Relaxed crystal structures

MgCrF6 (R-3), relaxed in PBE:
{"group": "R-3", "cell": {"a": 5.262, "c": 13.341}, "sites": [["Mg", "3a", 0, 0, 0], ["Cr", "3b", 0, 0, 0.5], ["F", "18f", 0.0165, 0.4307, 0.2466]]}

MnSnF6 (R-3), relaxed in PBE:
{"group": "R-3", "cell": {"a": 5.631, "c": 14.254}, "sites": [["Mn", "3a", 0, 0, 0], ["Sn", "3b", 0, 0, 0.5], ["F", "18f", 0.0952, 0.342, 0.0854]]}

MnTiF6 (R-3), relaxed in PBE:
{"group": "R-3", "cell": {"a": 5.611, "c": 13.86}, "sites": [["Mn", "3a", 0, 0, 0], ["Ti", "3b", 0, 0, 0.5], ["F", "18f", 0.1376, 0.352, 0.0879]]}

GdFeF6 (Fm-3m), relaxed in PBE:
{"group": "Fm-3m", "cell": {"a": 8.377}, "sites": [["Gd", "4a", 0, 0, 0], ["Fe", "4b", 0.5, 0.5, 0.5], ["F", "24e", 0.2663, 0, 0]]}

GdCrF6 (Fm-3m), relaxed in PBE:
{"group": "Fm-3m", "cell": {"a": 8.303}, "sites": [["Gd", "4a", 0, 0, 0], ["Cr", "4b", 0.5, 0.5, 0.5], ["F", "24e", 0.2685, 0, 0]]}

GdAlF6 (Fm-3m), relaxed in PBE:
{"group": "Fm-3m", "cell": {"a": 8.121}, "sites": [["Gd", "4a", 0, 0, 0], ["Al", "4b", 0.5, 0.5, 0.5], ["F", "24e", 0.2748, 0, 0]]}

EuSiF6 (R-3), relaxed in PBE:
{"group": "R-3", "cell": {"a": 5.729, "c": 14.394}, "sites": [["Eu", "3a", 0, 0, 0], ["Si", "3b", 0, 0, 0.5], ["F", "18f", 0.1276, 0.3967, 0.098]]}

GdRhF6 (R-3), relaxed in PBE:
{"group": "R-3", "cell": {"a": 5.723, "c": 14.612}, "sites": [["Gd", "3a", 0, 0, 0], ["Rh", "3b", 0, 0, 0.5], ["F", "18f", 0.0904, 0.3546, 0.0877]]}
